Relaxed structures: amorphous SiO2/HfO2 with an oxide layer of 75% Mo and 25% Al

Each slab has the added oxide between SiO2 below and HfO2 above. Learned potentials melted, quenched and relaxed it. DFT then relaxed only its middle, for up to 12 steps.

A slab (Al2Hf24Mo6O117Si24), relaxed in r2SCAN:
173
Lattice="10.5 0 0 0 10.5 0 0 0 30" pbc="T T F"
O 3.78 10.468 5.041
O 1.109 0.936 5.12
O 9.047 0.356 5.33
O 6.567 9.819 5.3
O 8.426 7.992 5.458
Si 2.573 0.771 5.801
Si 8.095 9.594 5.832
Si 10.237 1.318 5.955
O 10.096 2.97 5.965
O 6.473 6.124 5.957
Si 5.128 10.182 5.965
O 3.135 2.263 6.139
O 8.878 5.301 6.204
Si 7.968 6.648 6.314
O 5.051 3.951 6.484
O 5.435 1.147 6.647
Si 4.541 2.48 6.935
Si 9.962 4.317 6.927
O 4.681 8.892 6.85
Si 5.628 5.337 7.107
O 0.673 5.413 7.207
O 2.347 10.496 7.236
O 8.275 9.634 7.445
O 10.433 0.871 7.51
O 2.32 7.533 7.625
O 4.578 6.407 7.715
O 7.896 7.128 7.883
Si 3.906 7.888 7.864
Si 0.96 6.769 8.101
O 10.276 7.886 8.088
Si 1.273 0.52 8.341
O 6.603 4.826 8.306
O 9.624 3.639 8.374
Si 8.754 8.41 8.397
O 4.354 2.448 8.542
O 1.825 1.891 9
O 2.696 4.331 9.244
O 5.92 10.01 9.284
O 3.916 8.415 9.381
Si 3.078 2.78 9.502
O 1.105 9.975 9.532
O 1.073 6.26 9.662
Si 6.945 4.529 9.824
Si 9.226 3.645 9.917
O 8.658 9.009 9.899
O 7.652 2.831 9.979
O 8.454 5.063 10.198
Si 2.225 5.376 10.386
O 3.44 0.104 10.758
O 5.765 4.622 10.817
O 3.472 6.313 10.804
Mo 5.274 10.093 10.826
Si 3.496 7.887 10.886
O 10.155 2.941 10.957
Si 1.862 10.093 10.985
O 3.316 2.62 11.087
O 5.875 1.296 11.316
O 2.104 8.539 11.409
Si 8.392 9.621 11.372
Si 7.303 2.015 11.468
O 8.58 0.871 11.572
O 4.701 8.513 11.743
O 1.9 4.637 11.78
O 6.859 9.489 11.758
O 0.969 0.501 11.917
Al 10.273 1.7 12.205
Si 2.977 3.537 12.413
O 9.377 8.931 12.407
O 7.216 3.114 12.579
Al 5.931 4.38 12.568
O 4.324 4.042 13.059
O 6.525 5.832 13.191
O 2.133 2.773 13.544
O 10.166 2.289 13.815
Si 9.376 8.471 13.984
O 0.322 7.755 14.232
O 8.248 7.386 14.293
Si 0.868 3.098 14.517
Si 6.781 6.708 14.467
O 0.549 4.707 14.573
O 5.655 7.953 14.56
O 9.187 9.787 14.86
O 7.731 1.649 15.368
Mo 0.74 6.363 15.422
O 6.644 5.961 15.876
O 1.303 2.743 16.046
O 2.329 6.571 15.953
O 4.415 10.011 16.148
Mo 8.502 0.451 16.242
Mo 5.509 8.738 16.227
O 7.161 9.363 16.465
O 10.228 0.914 16.681
O 10.218 6.494 16.766
O 4.968 7.51 17.424
Mo 1.089 1.901 17.721
O 4.352 4.303 17.727
Hf 5.831 5.534 17.658
O 2.434 0.816 17.847
O 7.962 0.753 17.908
O 7.208 3.992 17.937
O 9.763 3.566 18.212
O 1.843 3.124 18.826
O 7.329 6.115 19.149
O 0.046 1.369 19.194
Mo 8.468 4.152 19.183
O 2.277 5.846 19.472
O 4.81 5.926 19.549
O 2.298 9.201 19.496
O 7.511 9.167 19.531
O 9.996 9.155 19.536
O 4.781 9.278 19.503
O 4.651 2.215 19.618
Hf 3.58 4.159 19.591
O 9.723 5.706 19.671
Hf 3.598 0.392 19.757
Hf 8.699 0.352 19.792
O 8.078 2.391 19.863
Hf 3.388 7.544 19.901
Hf 8.712 7.539 19.937
O 2.055 0.704 21.007
Hf 0.789 2.349 21.024
Hf 6.199 2.378 21.009
O 7.274 4.233 20.953
Hf 0.852 5.657 20.988
Hf 0.894 9.296 20.985
Hf 6.117 9.281 21.032
Hf 6.14 5.86 21.075
O 7.188 0.55 21.179
O 2.075 3.925 21.167
O 1.982 7.503 21.326
O 10.041 3.919 21.428
O 4.798 4.086 21.415
O 7.306 7.505 21.398
O 4.72 0.437 21.489
O 9.993 0.516 21.486
O 10.02 7.516 21.489
O 4.713 7.57 21.488
O 0.653 2.268 23.127
O 5.906 2.268 23.133
O 0.656 5.764 23.125
O 5.905 5.77 23.134
O 0.655 9.265 23.127
O 5.909 9.265 23.131
O 3.381 2.271 23.329
O 8.626 2.269 23.321
O 3.379 5.772 23.328
O 8.629 5.772 23.32
O 3.378 9.273 23.329
O 8.63 9.269 23.321
Hf 4.494 0.521 23.62
Hf 9.743 0.521 23.609
Hf 4.495 4.022 23.618
Hf 9.743 4.02 23.607
Hf 4.492 7.523 23.619
Hf 9.745 7.52 23.608
Hf 1.907 2.269 24.713
Hf 7.16 2.268 24.715
Hf 1.907 5.768 24.713
Hf 7.162 5.77 24.715
Hf 1.905 9.269 24.715
Hf 7.162 9.266 24.715
O 0.614 0.519 25.082
O 3.054 0.521 25.144
O 5.868 0.519 25.09
O 8.309 0.519 25.136
O 0.613 4.02 25.081
O 3.055 4.02 25.141
O 5.867 4.022 25.09
O 8.308 4.02 25.133
O 0.613 7.52 25.082
O 3.053 7.52 25.142
O 5.867 7.524 25.089
O 8.31 7.518 25.138

A slab (Al2Hf24Mo6O117Si24), relaxed in r2SCAN:
173
Lattice="10.5 0 0 0 10.5 0 0 0 30" pbc="T T F"
O 0.8 4.905 5.139
O 2.121 7.28 5.123
O 3.674 9.359 5.428
O 4.831 1.484 5.532
O 0.813 2.128 5.484
O 10.127 7.461 5.494
O 3.021 3.514 5.6
Si 0.868 6.426 5.707
O 6.137 9.443 5.763
Si 1.425 3.586 5.887
O 0.05 10.174 5.897
Si 4.831 10.38 6.007
Si 3.241 7.932 6.095
Si 4.372 2.923 6.288
O 5.405 4.219 6.273
O 4.287 6.705 6.279
Si 9.913 8.779 6.448
O 6.742 6.724 6.516
Si 0.687 0.964 6.634
O 8.355 8.876 6.677
Si 6.857 8.357 6.759
Si 5.452 5.758 6.886
O 1.055 6.288 7.325
O 2.126 0.716 7.377
O 1.073 3.748 7.463
O 2.691 8.242 7.612
O 4.603 10.493 7.599
O 4.023 2.496 7.831
O 10.264 1.556 7.858
O 0.096 8.623 7.91
Si 3.498 0.993 8.229
Si 1.317 7.613 8.215
O 6.269 8.581 8.245
O 5.309 5.519 8.493
Si 0.381 2.865 8.617
O 9.524 3.636 9.058
O 7.313 6.507 9.625
O 6.962 3.812 9.71
Si 6.959 8.133 9.714
O 3.362 1.072 9.843
Si 6.201 5.252 9.8
O 1.376 7.33 9.772
O 1.28 2.611 9.9
O 8.361 1.415 9.973
Si 8.372 3.043 10.016
O 8.071 9.275 10.087
Si 2.467 2.045 10.823
O 4.935 5.226 10.869
Si 8.444 0.116 10.982
O 6.172 7.97 11.165
Si 1.469 7.294 11.368
O 3.156 3.378 11.479
O 8.813 3.463 11.502
O 9.982 10.375 11.583
O 2.573 6.144 11.681
Si 3.659 4.917 11.802
O 1.862 1.033 11.935
O 1.688 8.829 11.905
O 0.062 6.829 12.02
O 7.068 5.414 12.077
O 7.424 0.437 12.18
Si 0.936 10.242 12.298
Si 6.732 7.019 12.377
Si 8.035 4.211 12.685
O 8.182 7.523 12.977
Si 9.523 6.616 13.212
O 4.023 4.994 13.407
O 9.174 5.068 13.439
O 5.554 7.092 13.452
Al 7.234 1.352 13.643
O 7.339 3.096 13.575
O 0.869 10.268 13.958
O 8.539 0.469 14.615
O 5.861 1.14 14.714
O 10.205 6.952 14.657
Mo 4.595 6.146 14.81
O 4.212 7.73 15.448
O 3.491 10.207 15.413
O 6.131 5.575 15.48
Mo 1.732 10.061 15.627
O 6.601 9.149 15.773
O 3.986 2.635 16.043
O 3.443 5.207 16.019
Mo 8.185 9.933 16.015
Si 5.412 1.823 16.093
O 9.1 4.841 16.095
O 1.579 8.47 16.116
O 9.373 8.653 16.306
Al 4.9 9.442 16.264
Mo 9.735 6.498 16.402
O 6.502 2.924 16.587
O 1.437 3.352 16.772
O 1.251 0.552 17.024
Hf 7.184 4.686 16.997
O 5.174 0.577 17.155
Mo 2.997 3.754 17.196
O 0.711 6.23 17.228
O 8.209 0.527 17.356
O 8.21 6.635 17.453
O 4.911 8.431 17.752
O 5.174 5.568 17.937
O 3.551 2.532 18.616
O 2.648 4.783 18.798
Mo 4.831 7.046 18.832
O 7.316 4.586 18.95
O 10.02 2.138 19.089
O 2.997 7.354 19.096
O 6.613 2.103 19.214
O 10.093 7.442 19.244
O 10.078 10.148 19.202
O 3.055 10.355 19.206
Hf 1.18 0.874 19.254
O 10.1 4.94 19.317
O 6.618 10.094 19.285
Hf 4.944 0.912 19.381
O 6.61 7.219 19.395
Hf 8.325 0.98 19.508
Hf 1.241 6.243 19.517
Hf 8.461 6.252 19.646
O 1.525 2.455 20.552
Hf 3.237 3.682 20.589
Hf 10.159 3.483 20.66
Hf 6.598 3.578 20.665
O 4.75 7.793 20.69
Hf 10.101 8.856 20.739
Hf 3.024 8.958 20.707
Hf 6.614 8.824 20.784
O 4.777 2.377 20.854
O 8.376 2.464 20.962
O 4.885 4.925 20.971
O 1.374 7.738 20.956
O 1.452 4.992 21.131
O 8.37 7.739 21.053
O 4.836 10.228 21.15
O 1.303 10.287 21.105
O 8.296 4.989 21.216
O 8.368 10.252 21.173
O 10.108 3.846 22.805
O 3.109 3.85 22.8
O 6.606 3.852 22.802
O 3.108 9.098 22.816
O 6.607 9.1 22.817
O 10.107 9.096 22.815
O 3.109 1.124 23.004
O 6.611 1.125 23.006
O 10.109 1.119 23.009
O 3.108 6.376 23.001
O 6.613 6.376 23.006
O 10.11 6.374 23.002
Hf 1.36 0.01 23.3
Hf 4.859 0.011 23.3
Hf 8.358 0.01 23.302
Hf 1.359 5.262 23.286
Hf 4.859 5.264 23.286
Hf 8.361 5.262 23.29
Hf 3.11 2.601 24.386
Hf 6.609 2.6 24.387
Hf 10.11 2.596 24.388
Hf 3.109 7.843 24.396
Hf 6.611 7.845 24.397
Hf 10.111 7.842 24.396
O 1.36 1.452 24.818
O 4.86 1.453 24.817
O 8.36 1.451 24.822
O 1.362 3.891 24.757
O 4.856 3.892 24.757
O 8.355 3.889 24.759
O 1.359 6.696 24.817
O 4.859 6.697 24.816
O 8.365 6.696 24.82
O 1.359 9.137 24.772
O 4.858 9.138 24.772
O 8.354 9.136 24.773

A slab (Al2Hf24Mo6O117Si24), relaxed in r2SCAN:
173
Lattice="10.5 0 0 0 10.5 0 0 0 30" pbc="T T F"
O 8.537 1.519 5.161
O 7.627 9.33 5.198
O 7.318 6.586 5.263
O 8.149 4.062 5.436
O 9.685 7.836 5.393
O 0.241 3.421 5.504
O 1.026 5.926 5.668
Si 9.214 2.897 5.82
O 5.529 4.662 5.808
Si 8.112 7.9 5.828
Si 7.677 0.293 5.892
Si 7.079 5.138 5.998
O 2.837 4.144 6.055
Si 0.442 7.311 6.246
O 6.146 0.677 6.325
Si 1.261 4.443 6.305
O 1.574 8.473 6.512
Si 4.309 4.074 6.734
O 4.557 2.524 7.046
O 8.451 0.153 7.31
O 9.367 2.627 7.418
O 7.882 7.853 7.449
Si 5.653 1.527 7.645
O 7.405 5.312 7.59
O 10.353 6.924 7.697
O 3.285 7.091 7.81
O 0.984 4.418 7.925
Si 2.449 8.462 7.896
Si 8.473 1.536 8.178
O 7.002 2.208 8.248
O 4.376 4.827 8.168
O 3.362 9.729 8.243
Si 7.291 6.694 8.438
O 5.745 7.101 8.586
Si 4.351 6.326 8.744
O 5.137 0.728 8.951
O 1.409 8.514 9.102
Si 0.858 3.669 9.344
Si 0.152 7.532 9.252
O 9.389 8.486 9.598
Si 4.148 10.14 9.622
O 8.806 1.69 9.739
O 0.932 2.072 9.768
O 9.9 4.147 9.868
O 7.908 6.372 9.905
O 2.127 4.229 10.093
O 3.89 6.193 10.269
O 4.808 8.893 10.376
Si 8.949 3.068 10.612
O 0.63 6.718 10.618
O 7.656 10.024 10.809
O 3.337 0.354 10.887
Si 9.164 9.405 10.896
O 7.639 3.915 10.983
Si 3.236 4.892 10.982
O 10.366 10.457 10.991
Si 0.41 1.447 11.213
O 4.383 3.774 11.167
Si 7.566 5.514 11.232
O 6.145 1.684 11.532
O 6.15 5.884 11.832
Si 6.751 0.23 11.938
O 9.776 2.447 11.853
O 2.639 8.147 11.923
Si 1.592 6.947 11.988
Al 4.37 8.485 12.044
Si 5.129 2.78 12.199
O 2.461 5.549 12.249
O 9.303 8.47 12.193
Si 2.989 0.788 12.42
O 1.515 1.397 12.371
O 8.666 5.857 12.438
O 5.611 9.791 12.674
O 3.979 1.938 12.941
O 7.682 0.412 13.276
O 5.793 3.783 13.28
O 0.593 7.104 13.292
O 4.871 7.273 13.287
Mo 9.21 7.193 13.559
O 3.091 10.159 13.631
Mo 5.477 5.622 13.682
O 7.859 8.101 14.143
Mo 6.517 10.339 14.657
O 4.136 5.259 14.779
O 6.847 5.715 14.777
O 5.742 1.284 14.995
O 9.457 6.335 15.302
O 5.279 9.108 15.25
O 1.298 0.613 15.508
Mo 2.635 10.115 15.499
O 1.517 5.891 15.823
O 2.016 8.561 16.04
Al 7.98 5.817 16.129
O 9.81 8.687 16.137
O 7.534 10.012 16.115
Hf 3.291 5.824 16.58
O 3.664 0.281 16.853
Hf 0.478 7.056 16.919
O 8.415 4.346 16.988
O 7.241 6.974 17.14
Hf 6.134 8.535 17.055
O 4.41 7.461 17.173
O 9.619 0.832 17.391
O 3.503 4.113 17.402
Mo 9.251 9.703 17.517
O 2.118 6.708 18.222
O 10.205 5.84 18.448
O 7.701 9.364 18.45
O 0.072 3.098 18.576
O 0.058 8.908 18.556
Mo 9.023 4.068 18.657
O 5.252 2.248 18.806
O 5.229 9.313 18.76
Hf 3.996 0.606 18.876
O 8.047 2.658 19.145
O 4.692 5.834 19.192
Hf 3.704 7.738 19.215
Hf 3.923 3.862 19.276
O 2.683 9.632 19.373
O 2.712 2.01 19.478
O 7.899 5.093 19.677
Hf 0.886 5.971 20.229
Hf 0.967 2.554 20.32
O 2.233 4.37 20.266
Hf 6.516 2.103 20.415
Hf 6.326 6.043 20.428
Hf 0.977 9.206 20.41
Hf 6.625 9.341 20.401
O 7.498 7.618 20.483
O 2.253 7.475 20.605
O 7.628 0.518 20.678
O 0.284 0.643 20.722
O 5.022 0.576 20.76
O 5.383 3.999 20.828
O 10.214 4.197 20.815
O 4.995 7.754 20.846
O 10.29 7.61 20.887
O 0.993 2.37 22.5
O 6.24 2.375 22.479
O 0.991 5.875 22.503
O 6.238 5.879 22.482
O 0.993 9.377 22.501
O 6.238 9.386 22.478
O 3.711 2.377 22.683
O 8.965 2.372 22.687
O 3.709 5.879 22.68
O 8.966 5.875 22.69
O 3.709 9.378 22.681
O 8.965 9.374 22.685
Hf 4.828 0.628 22.962
Hf 10.083 0.623 22.982
Hf 4.827 4.128 22.963
Hf 10.08 4.123 22.985
Hf 4.826 7.63 22.961
Hf 10.081 7.626 22.984
Hf 2.247 2.374 24.082
Hf 7.488 2.373 24.068
Hf 2.248 5.876 24.082
Hf 7.489 5.876 24.069
Hf 2.248 9.376 24.083
Hf 7.489 9.377 24.067
O 6.196 0.632 24.439
O 6.195 4.13 24.436
O 6.196 7.635 24.432
O 0.952 0.627 24.459
O 3.397 0.625 24.499
O 8.638 0.622 24.501
O 0.951 4.125 24.459
O 3.395 4.127 24.497
O 8.635 4.123 24.5
O 0.952 7.627 24.459
O 3.396 7.626 24.498
O 8.636 7.626 24.502

A slab (Al2Hf24Mo6O117Si24), relaxed in r2SCAN:
173
Lattice="10.5 0 0 0 10.5 0 0 0 30" pbc="T T F"
O 0.289 7.352 5.193
O 8.168 8.371 5.192
O 5.524 9.154 5.323
O 7.539 0.433 5.352
O 8.546 5.795 5.401
O 2.95 8.216 5.398
O 7.878 3.098 5.727
Si 9.219 7.242 5.726
Si 7.068 9.426 5.793
O 3.415 0.221 6.054
O 9.895 1.526 6.12
O 10.325 4.081 6.098
Si 1.636 7.568 6.12
Si 4.06 9.236 6.053
Si 8.265 1.59 6.229
O 1.94 2.366 6.247
Si 8.732 4.411 6.22
Si 0.412 2.685 6.663
O 2.099 6.208 6.892
Si 2.875 1.327 7.098
O 9.375 7.399 7.344
O 1.203 8.597 7.309
O 7.112 9.356 7.425
O 4.313 8.902 7.604
O 4.19 2.051 7.743
O 7.849 1.303 7.807
O 8.316 4.594 7.764
Si 10.303 8.498 8.107
O 9.588 9.929 8.057
O 1.874 0.763 8.288
O 0.317 2.795 8.292
O 5.764 4.244 8.293
O 3.12 4.274 8.318
Si 2.657 5.803 8.367
Si 8.041 10.284 8.393
Si 4.426 3.384 8.646
O 3.954 6.67 8.823
Si 7.24 4.272 8.964
Si 4.44 8.212 9.043
Si 1.098 1.83 9.307
O 1.492 5.924 9.492
O 0.22 8.145 9.643
O 5.871 8.214 9.826
O 7.387 2.911 9.934
O 3.458 9.163 9.928
O 7.681 10.064 9.923
O 7.155 5.524 9.988
O 1.907 3.002 10.058
O 4.427 2.952 10.206
O 0.456 1.091 10.614
Si 1 7.036 10.564
Si 7.086 8.786 10.756
Si 3.087 2.963 11.114
O 8.258 7.752 11.096
Si 6.746 2.585 11.419
O 2.362 7.446 11.417
Si 2.947 8.961 11.445
Si 6.801 5.43 11.573
O 5.757 1.288 11.663
O 10.484 6.579 11.719
O 6.057 3.999 11.836
O 2.806 1.605 11.948
O 1.637 9.759 11.924
Si 1.341 0.833 11.983
O 2.988 4.304 12.015
O 6.668 9.411 12.181
O 8.26 5.451 12.328
O 5.927 6.526 12.337
Si 9.009 6.923 12.304
O 4.137 9.547 12.386
Si 5.495 10.431 12.536
O 7.882 2.435 12.598
O 0.698 1.192 13.409
O 8.911 7.64 13.721
Mo 2.796 4.779 13.805
O 5.568 0.316 14.136
Al 5.801 6.18 14.061
Mo 7.928 3.397 14.224
O 1.234 5.452 14.212
O 4.045 5.992 14.184
O 9.587 4 14.306
O 6.608 4.615 14.428
O 3.015 3.334 14.643
O 9.834 9.935 14.92
O 2.801 0.409 14.982
Mo 0.682 0.545 15.239
O 6.313 7.319 15.238
Al 9.209 8.321 15.341
O 7.7 2.189 15.371
Mo 4.45 0.406 15.606
Hf 10.325 5.234 15.852
O 0.071 1.914 15.967
O 10.243 7.145 16.029
O 4.725 1.856 16.372
O 4.396 4.836 16.503
O 8.558 4.656 16.633
O 1.258 10.105 16.727
O 8.212 8.906 16.839
O 1.197 4.408 16.937
O 4.826 9.58 16.851
Hf 6.458 7.875 17.058
Mo 4.473 4.967 18.158
O 7.517 6.688 18.349
O 5.037 6.895 18.315
O 6.146 4.391 18.527
Hf 8.261 4.713 18.527
O 9.905 0.631 18.641
O 10.071 5.849 18.649
O 2.772 5.939 18.614
O 3.046 0.75 18.675
O 6.193 1.208 18.741
Hf 1.266 10.076 18.714
O 3.334 3.571 18.791
O 6.47 9.077 18.842
O 9.865 3.409 18.852
Hf 1.195 4.566 18.865
Hf 8.494 9.64 18.947
Hf 4.548 9.795 19.12
O 2.725 8.74 19.174
O 10.334 8.66 19.151
Hf 6.453 7.179 20.139
Hf 9.962 1.945 20.16
Hf 3.064 2.066 20.193
O 7.855 3.055 20.172
Hf 3.197 7.045 20.222
Hf 9.822 7.005 20.223
Mo 6.434 1.986 20.277
O 1.304 3.058 20.331
O 8.215 8.313 20.462
O 1.2 0.556 20.59
O 8.144 0.56 20.58
O 5 2.967 20.579
O 8.187 5.741 20.629
O 4.771 5.794 20.645
O 1.237 6.067 20.647
O 4.785 8.366 20.56
O 4.712 0.531 20.701
O 2.98 1.692 22.31
O 6.477 1.689 22.309
O 9.98 1.687 22.309
O 2.973 6.941 22.305
O 6.479 6.938 22.307
O 9.982 6.938 22.307
O 2.978 4.414 22.5
O 6.48 4.413 22.5
O 9.979 4.409 22.496
O 2.98 9.666 22.501
O 6.479 9.662 22.499
O 9.979 9.662 22.498
Hf 1.23 0.282 22.792
Hf 4.73 0.283 22.793
Hf 8.23 0.28 22.791
Hf 1.228 5.532 22.789
Hf 4.729 5.53 22.788
Hf 8.231 5.529 22.789
Hf 2.979 2.947 23.893
Hf 6.479 2.945 23.892
Hf 9.979 2.945 23.891
Hf 2.978 8.195 23.889
Hf 6.479 8.195 23.888
Hf 9.979 8.194 23.89
O 1.229 1.654 24.264
O 4.73 1.655 24.265
O 8.229 1.653 24.261
O 1.227 4.096 24.318
O 4.728 4.097 24.318
O 8.231 4.096 24.319
O 1.229 6.903 24.262
O 4.725 6.905 24.256
O 8.231 6.903 24.259
O 1.228 9.346 24.319
O 4.729 9.345 24.318
O 8.228 9.345 24.318

A slab (Al2Hf24Mo6O117Si24), relaxed in r2SCAN:
173
Lattice="10.5 0 0 0 10.5 0 0 0 31" pbc="T T F"
O 8.62 4.161 5.49
O 0.747 5.16 5.648
O 5.714 4.137 5.683
O 2.702 7.331 5.776
O 5.277 7.773 5.962
O 3.892 2.138 6.11
O 7.341 6.293 6.1
Si 7.195 4.681 6.161
Si 10.064 4.243 6.31
O 3.81 9.864 6.288
O 3.202 4.806 6.399
Si 2.022 5.938 6.365
Si 4.367 3.67 6.533
Si 3.845 8.242 6.53
O 0.061 2.708 6.659
O 7.486 8.92 6.748
Si 6.628 7.547 6.816
O 9.301 0.423 6.929
Si 3.911 0.792 7.068
Si 8.727 9.537 7.58
O 7.202 4.192 7.699
O 1.394 6.51 7.748
O 9.757 8.275 7.662
Si 9.943 1.676 7.783
O 9.688 4.899 7.761
O 2.667 0.768 8.079
O 5.21 1.019 8.064
O 4.679 3.568 8.123
O 3.847 7.892 8.134
O 6.277 7.185 8.383
Si 0.535 7.675 8.468
Si 8.517 4.153 8.618
O 8.979 2.593 8.735
O 1.433 8.998 8.712
O 0.371 0.977 8.915
O 8.257 10.079 9.03
Si 1.675 0.043 9.116
Si 5.148 2.332 9.051
Si 4.896 7.31 9.241
O 6.545 2.684 9.819
O 10.478 7.042 9.829
O 8.339 5.077 9.898
O 4.354 5.92 9.912
O 4.102 2.093 10.285
O 4.982 8.345 10.509
Si 8.475 10.079 10.645
O 1.988 10.365 10.69
O 1.94 5.724 11.062
Si 0.608 6.612 11.247
O 7.872 8.661 11.158
O 9.984 10.092 11.221
O 7.733 0.872 11.265
Si 7.106 2.356 11.326
Si 3.537 5.61 11.306
Si 8.504 5.082 11.489
O 8.127 3.535 11.848
Si 0.943 9.674 11.765
Si 4.239 2.552 11.852
O 3.857 4.141 11.899
O 9.981 5.633 11.935
O 0.974 8.038 11.958
O 7.464 6.174 12.098
Si 4.652 8.239 12.117
O 5.804 2.375 12.293
O 3.928 6.799 12.348
Si 7.494 7.761 12.424
O 3.843 9.502 12.662
O 3.353 1.626 12.826
O 6.044 8.194 12.962
O 1.418 10.323 13.165
Si 2.998 0.158 13.469
O 8.594 8.05 13.614
O 8.773 1.686 13.749
O 7.471 4.182 14.703
O 3.267 0.085 15.031
Mo 8.489 2.726 15.043
Mo 8.619 8.106 15.464
O 10.037 3.239 15.787
O 7.317 7.061 16.044
O 10.069 7.466 15.999
O 5.286 3.535 16.148
O 8.503 9.813 16.053
O 7.781 1.812 16.45
Hf 6.507 5.028 16.386
O 4.797 6.159 16.578
Al 3.808 10.416 16.649
O 4.814 8.939 16.883
O 5.004 1.16 17.002
O 8.413 4.749 17.145
Mo 8.566 0.399 17.743
Mo 4.925 2.733 17.816
Mo 9.647 3.665 17.809
Mo 4.453 7.435 17.766
O 9.889 1.801 17.86
O 3.306 3.088 18.046
O 0.431 4.725 18.148
O 2.811 7.404 18.107
O 2.852 10.425 18.072
O 6.98 10.311 18.244
O 6.22 4.358 18.301
O 9.757 9.77 18.291
O 5.358 7.008 19.335
O 5.466 1.993 19.54
O 8.968 3.578 19.573
O 8.404 1.057 19.808
Hf 2.78 10.307 19.975
O 1.128 1.002 20.079
O 8.332 6.077 20.111
O 1.218 8.977 20.093
O 4.775 9.512 20.102
Hf 6.412 5.306 20.175
O 1.462 6.177 20.231
O 1.426 3.803 20.321
O 4.488 4.459 20.314
O 8.229 9.065 20.292
Hf 10.237 5.155 20.449
Hf 6.605 10.418 20.358
Hf 10.053 10.246 20.462
Al 2.818 5.032 20.784
O 3.291 1.412 21.278
Hf 4.84 2.721 21.446
Hf 8.384 2.467 21.48
Hf 1.398 2.346 21.587
O 3.311 6.593 21.642
Hf 8.273 7.6 21.619
Hf 1.409 7.685 21.607
Hf 4.779 7.985 21.571
O 6.599 1.39 21.743
O 6.723 3.923 21.695
O 6.386 6.666 21.697
O 10.09 6.614 21.845
O 9.971 1.302 21.869
O 9.928 3.884 22.016
O 3.012 9.128 22.011
O 3.038 3.811 22.148
O 10.091 9.08 22.09
O 6.496 9.173 22.063
O 1.304 2.72 23.69
O 4.803 2.725 23.688
O 8.311 2.72 23.69
O 1.307 7.969 23.698
O 4.806 7.974 23.695
O 8.315 7.969 23.699
O 4.804 -0.001 23.887
O 1.306 5.248 23.891
O 8.308 5.249 23.887
O 4.807 5.252 23.883
O 1.303 10.497 23.893
O 8.307 10.496 23.892
Hf 3.056 4.137 24.171
Hf 6.556 4.138 24.171
Hf 10.057 4.135 24.176
Hf 3.053 9.386 24.18
Hf 6.555 9.387 24.18
Hf 10.057 9.384 24.184
Hf 1.304 1.475 25.278
Hf 4.804 1.475 25.272
Hf 8.305 1.472 25.276
Hf 1.307 6.721 25.282
Hf 4.808 6.722 25.277
Hf 8.31 6.719 25.281
O 3.053 2.77 25.646
O 6.553 2.769 25.642
O 3.055 0.329 25.702
O 6.553 0.329 25.7
O 10.053 0.327 25.706
O 10.054 2.768 25.651
O 3.06 5.575 25.699
O 6.557 5.575 25.698
O 10.056 5.574 25.703
O 3.055 8.018 25.654
O 6.558 8.018 25.651
O 10.06 8.016 25.66
